Relaxed structures: Fm-3m Cs2GeF6(111) on R-3m Ba3P2O8(0001)

3 cells of Cs2GeF6(111) on 4 of Ba3P2O8(0001), with [2-1-1] along [1-210]; the film is strained by +3.0% and +3.0% in the plane and −2.0% along its normal. The learned potential PET-MAD placed the film on the substrate, for up to three pairs of terminations. DFT then relaxed up to 6 Å on each side of the interface, with the rest of the substrate held and the rest of the film rigid, and the same atoms of each slab alone.

The interface (36 Ba, 24 Cs, 72 F, 12 Ge, 96 O and 24 P atoms), relaxed in r2SCAN+rVV10:
264
Lattice="11.1501 0 0 -5.575 9.6562 0 0 0 53.76" pbc="T T F"
Ba -2.787 4.827 7.445
Ba 2.788 4.827 7.445
Ba -5.574 9.655 7.445
Ba 0.001 9.655 7.445
O 2.78 0.162 7.871
O 8.355 0.162 7.871
O 1.535 2.342 7.878
O 4.044 2.331 7.88
O 7.11 2.342 7.878
O 9.619 2.331 7.88
O -0.008 4.99 7.871
O 5.567 4.99 7.871
O -1.253 7.17 7.878
O 1.256 7.159 7.88
O 4.322 7.17 7.878
O 6.831 7.159 7.88
P 2.786 1.609 8.415
P 8.361 1.609 8.415
P -0.002 6.437 8.415
P 5.573 6.437 8.415
Ba 0.001 3.222 9.915
Ba 5.576 3.222 9.915
Ba -2.787 8.05 9.915
Ba 2.788 8.05 9.915
O 2.785 1.602 9.957
O 8.36 1.602 9.957
O -2.787 4.827 9.969
O 2.788 4.827 9.969
O -0.003 6.43 9.957
O 5.572 6.43 9.957
O -5.574 9.655 9.969
O 0.001 9.655 9.969
P 0 0 11.509
P 5.575 0 11.509
P -2.787 4.828 11.509
P 2.788 4.828 11.509
O 0 1.455 12.031
O 5.575 1.455 12.031
O -1.528 4.101 12.031
O 1.528 4.101 12.031
O 4.047 4.101 12.031
O 7.103 4.101 12.031
O -2.788 6.283 12.031
O 2.787 6.283 12.031
O -4.315 8.929 12.031
O -1.26 8.929 12.031
O 1.26 8.929 12.031
O 4.315 8.929 12.031
Ba 2.787 1.609 12.571
Ba 8.363 1.609 12.571
Ba 0 6.438 12.571
Ba 5.575 6.438 12.571
Ba 0 3.219 14.297
Ba 5.575 3.219 14.297
Ba -2.788 8.047 14.297
Ba 2.787 8.047 14.297
O 1.26 0.727 14.837
O 4.315 0.727 14.837
O 6.835 0.727 14.837
O 9.89 0.727 14.837
O 2.787 3.373 14.837
O 8.363 3.373 14.837
O -1.528 5.556 14.837
O 1.528 5.556 14.837
O 4.047 5.556 14.837
O 7.103 5.556 14.837
O 0 8.201 14.837
O 5.575 8.201 14.837
P 0 0 15.367
P 5.575 0 15.367
P -2.788 4.828 15.367
P 2.787 4.828 15.367
O 0 0 16.902
O 5.575 0 16.902
Ba 2.787 1.609 16.918
Ba 8.363 1.609 16.918
O 0 3.219 16.934
O 5.575 3.219 16.934
O -2.788 4.828 16.902
O 2.787 4.828 16.902
Ba 0 6.438 16.918
Ba 5.575 6.438 16.918
O -2.788 8.047 16.934
O 2.787 8.047 16.934
P 0 3.219 18.468
P 5.575 3.219 18.468
P -2.788 8.047 18.468
P 2.787 8.047 18.468
O -1.26 2.491 18.998
O 1.26 2.491 18.998
O 4.315 2.491 18.998
O 6.835 2.491 18.998
O 0 4.673 18.998
O 5.575 4.673 18.998
O -4.047 7.319 18.998
O -1.528 7.319 18.998
O 1.528 7.319 18.998
O 4.047 7.319 18.998
O -2.788 9.502 18.998
O 2.787 9.502 18.998
Ba 0 0 19.539
Ba 5.575 0 19.539
Ba -2.788 4.828 19.539
Ba 2.787 4.828 19.539
Ba 2.787 1.609 21.264
Ba 8.363 1.609 21.264
Ba 0 6.438 21.264
Ba 5.575 6.438 21.264
O -0.035 1.756 21.808
O 5.57 1.761 21.819
O -1.302 3.946 21.781
O 1.22 3.945 21.816
O 6.841 3.943 21.82
O 4.316 3.953 21.82
O -2.769 6.627 21.816
O 2.808 6.555 21.779
O 1.549 8.741 21.816
O 4.072 8.748 21.809
O -4.036 8.809 21.809
O -1.506 8.811 21.78
P -0.048 3.216 22.322
P 5.576 3.219 22.344
P 2.813 8.006 22.321
P -2.765 8.09 22.321
Ba -0.002 0.001 23.939
O 8.232 1.394 23.901
O 2.67 1.835 23.898
O -0.1 3.219 23.861
O 5.576 3.218 23.885
Ba 2.729 4.777 23.914
Ba -2.803 4.907 23.915
O 0.001 6.433 23.906
O 5.829 6.428 23.9
O 2.836 7.958 23.861
O -2.735 8.133 23.861
Ba 0.076 9.633 23.913
P 8.288 1.512 25.434
P 2.741 1.725 25.431
P 5.698 6.422 25.433
P 0 6.437 25.452
O 4.024 0.968 25.858
O 8.303 3.002 25.86
O 4.4 5.69 25.86
O 9.552 0.82 25.987
O 1.509 0.975 25.98
O 1.212 5.638 25.988
O -1.298 5.789 25.987
O 0.087 7.887 25.982
O 5.664 7.864 25.982
O 7.049 0.852 26.086
O 2.787 3.127 26.085
O 6.889 5.681 26.088
Ba -0.264 3.227 26.396
Ba 5.575 3.219 26.431
Ba 2.913 7.813 26.396
Ba -2.646 8.276 26.394
F 2.267 0.006 29.026
Cs 7.323 0.216 29.01
F -1.093 1.965 29.034
Cs 2.112 3.261 29.005
F -1.096 4.49 29.033
Cs 7.348 6.227 29.009
F 2.275 6.466 29.032
F 4.46 7.731 29.03
F -1.118 8.405 29.026
F 4.494 1.346 29.133
F 7.787 3.226 29.144
F 4.504 5.134 29.14
Ge 3.719 0.002 30.083
Ge -1.812 3.226 30.093
Ge 3.73 6.478 30.09
F -0.32 3.23 31.114
F 2.982 7.768 31.113
F -2.597 8.365 31.107
Cs 0.024 0.015 31.239
F 2.969 1.258 31.153
F 8.625 1.949 31.163
F -2.525 4.505 31.163
F 2.981 5.222 31.161
Cs 0.019 6.457 31.239
F 5.194 6.498 31.158
F -0.393 9.64 31.155
Cs 5.593 3.234 31.366
Cs 3.739 0.015 33.903
Cs -1.836 3.234 33.903
Cs 3.739 6.453 33.903
F 9.709 0.097 34.046
F 0.826 1.246 34.046
F 6.263 1.928 34.044
F 4.133 3.315 34.046
F 6.401 4.465 34.046
F 0.688 5.146 34.044
F -1.442 6.534 34.046
F 0.826 7.683 34.046
F 6.263 8.365 34.044
Ge 0.025 0.016 35.098
Ge 5.6 3.235 35.098
Ge 0.025 6.453 35.098
F -0.638 1.325 36.153
F 4.797 2.005 36.151
F 7.065 3.155 36.151
F 4.938 4.544 36.153
F -0.778 5.224 36.151
F 1.49 6.373 36.151
F -0.638 7.763 36.153
F 4.797 8.443 36.151
F -4.085 9.592 36.151
Cs 7.455 0.016 36.296
Cs 1.88 3.235 36.296
Cs -3.695 6.453 36.296
Cs 0.023 0.015 38.902
Cs 5.598 3.234 38.902
Cs 0.023 6.453 38.902
F 5.992 0.097 39.045
F 8.26 1.246 39.045
F 2.546 1.928 39.043
F 0.417 3.315 39.045
F 2.685 4.465 39.045
F 8.121 5.146 39.043
F 5.992 6.534 39.045
F -2.89 7.683 39.045
F 2.546 8.365 39.043
Ge 7.458 0.016 40.097
Ge 1.883 3.235 40.097
Ge -3.692 6.453 40.097
F 6.796 1.325 41.152
F 1.081 2.005 41.151
F 3.349 3.155 41.15
F 1.221 4.544 41.152
F 6.656 5.224 41.151
F -2.226 6.373 41.15
F -4.354 7.763 41.152
F 1.081 8.443 41.151
F 3.349 9.592 41.15
Cs 3.738 0.016 41.295
Cs -1.837 3.235 41.295
Cs 3.738 6.453 41.295
Cs 7.448 0.009 43.91
Cs 1.873 3.228 43.91
Cs -3.702 6.446 43.91
F 2.254 0.008 44.105
F 4.471 1.288 44.106
F -1.106 1.949 44.103
F 7.83 3.227 44.105
F -1.104 4.507 44.106
F 4.469 5.168 44.103
F 2.254 6.446 44.105
F 4.471 7.726 44.106
F -1.106 8.386 44.103
Ge 3.73 0.009 45.164
Ge -1.845 3.227 45.164
Ge 3.73 6.446 45.164
F 5.225 0.007 46.171
F 2.985 1.3 46.175
F 8.559 1.932 46.17
F -0.35 3.225 46.171
F -2.59 4.519 46.175
F 2.984 5.151 46.17
F 5.225 6.444 46.171
F 2.985 7.738 46.175
F -2.591 8.37 46.17
Cs 0.016 0.014 46.259
Cs 5.591 3.232 46.259
Cs 0.016 6.451 46.259

The strained slab of Fm-3m Cs2GeF6(111) alone (24 Cs, 72 F and 12 Ge atoms), relaxed in r2SCAN+rVV10:
108
Lattice="11.1501 0 0 -5.575 9.6562 0 0 0 30.72" pbc="T T F"
Cs 7.462 0.023 6.737
Cs 1.889 3.24 6.737
Cs -3.687 6.459 6.737
F 2.252 0.02 6.809
F 4.489 1.315 6.809
F -1.085 1.948 6.807
F 7.825 3.239 6.811
F -1.087 4.533 6.807
F 4.492 5.165 6.809
F 2.252 6.455 6.809
F 4.49 7.75 6.807
F -1.083 8.386 6.808
Ge 3.745 0.021 7.814
Ge -1.831 3.24 7.814
Ge 3.745 6.458 7.814
F 5.221 0.022 8.876
F 3.007 1.297 8.877
F 8.585 1.962 8.878
F -0.354 3.241 8.874
F -2.567 4.516 8.878
F 3.009 5.181 8.878
F 5.22 6.46 8.876
F 3.007 7.735 8.876
F -2.566 8.399 8.877
Cs 0.03 0.021 9.049
Cs 5.605 3.24 9.049
Cs 0.03 6.459 9.049
Cs 3.753 0.017 11.666
Cs -1.822 3.236 11.666
Cs 3.753 6.455 11.666
F 9.722 0.098 11.809
F 0.84 1.248 11.808
F 6.276 1.929 11.806
F 4.147 3.317 11.809
F 6.415 4.466 11.808
F 0.701 5.148 11.806
F -1.428 6.536 11.809
F 0.84 7.685 11.808
F 6.276 8.367 11.806
Ge 0.038 0.017 12.861
Ge 5.613 3.236 12.861
Ge 0.038 6.455 12.861
F -0.624 1.327 13.915
F 4.811 2.007 13.914
F 7.079 3.156 13.913
F 4.951 4.545 13.915
F -0.764 5.226 13.914
F 1.504 6.375 13.913
F -0.624 7.764 13.915
F 4.811 8.444 13.914
F -4.071 9.594 13.913
Cs 7.468 0.017 14.059
Cs 1.893 3.236 14.059
Cs -3.682 6.455 14.059
Cs 0.036 0.017 16.665
Cs 5.611 3.236 16.665
Cs 0.036 6.455 16.665
F 6.005 0.098 16.808
F 8.273 1.248 16.807
F 2.56 1.929 16.805
F 0.43 3.317 16.808
F 2.698 4.466 16.807
F 8.135 5.148 16.805
F 6.005 6.536 16.808
F -2.877 7.685 16.807
F 2.56 8.367 16.805
Ge 7.471 0.017 17.86
Ge 1.896 3.236 17.86
Ge -3.679 6.455 17.86
F 6.809 1.327 18.914
F 1.094 2.007 18.913
F 3.362 3.156 18.913
F 1.234 4.545 18.914
F 6.669 5.226 18.913
F -2.213 6.375 18.913
F -4.341 7.764 18.914
F 1.094 8.444 18.913
F 3.362 9.594 18.913
Cs 3.751 0.017 19.058
Cs -1.824 3.236 19.058
Cs 3.751 6.455 19.058
Cs 7.462 0.01 21.673
Cs 1.886 3.229 21.673
Cs -3.689 6.448 21.673
F 2.268 0.01 21.867
F 4.484 1.29 21.868
F -1.093 1.95 21.865
F 7.843 3.229 21.867
F -1.091 4.508 21.868
F 4.483 5.169 21.865
F 2.268 6.448 21.867
F 4.484 7.727 21.868
F -1.093 8.388 21.865
Ge 3.743 0.01 22.927
Ge -1.832 3.229 22.927
Ge 3.744 6.448 22.927
F 5.238 0.008 23.933
F 2.998 1.302 23.937
F 8.572 1.934 23.933
F -0.337 3.227 23.933
F -2.577 4.52 23.937
F 2.997 5.153 23.933
F 5.238 6.446 23.933
F 2.998 7.739 23.937
F -2.578 8.371 23.933
Cs 0.029 0.015 24.021
Cs 5.604 3.234 24.021
Cs 0.029 6.453 24.021
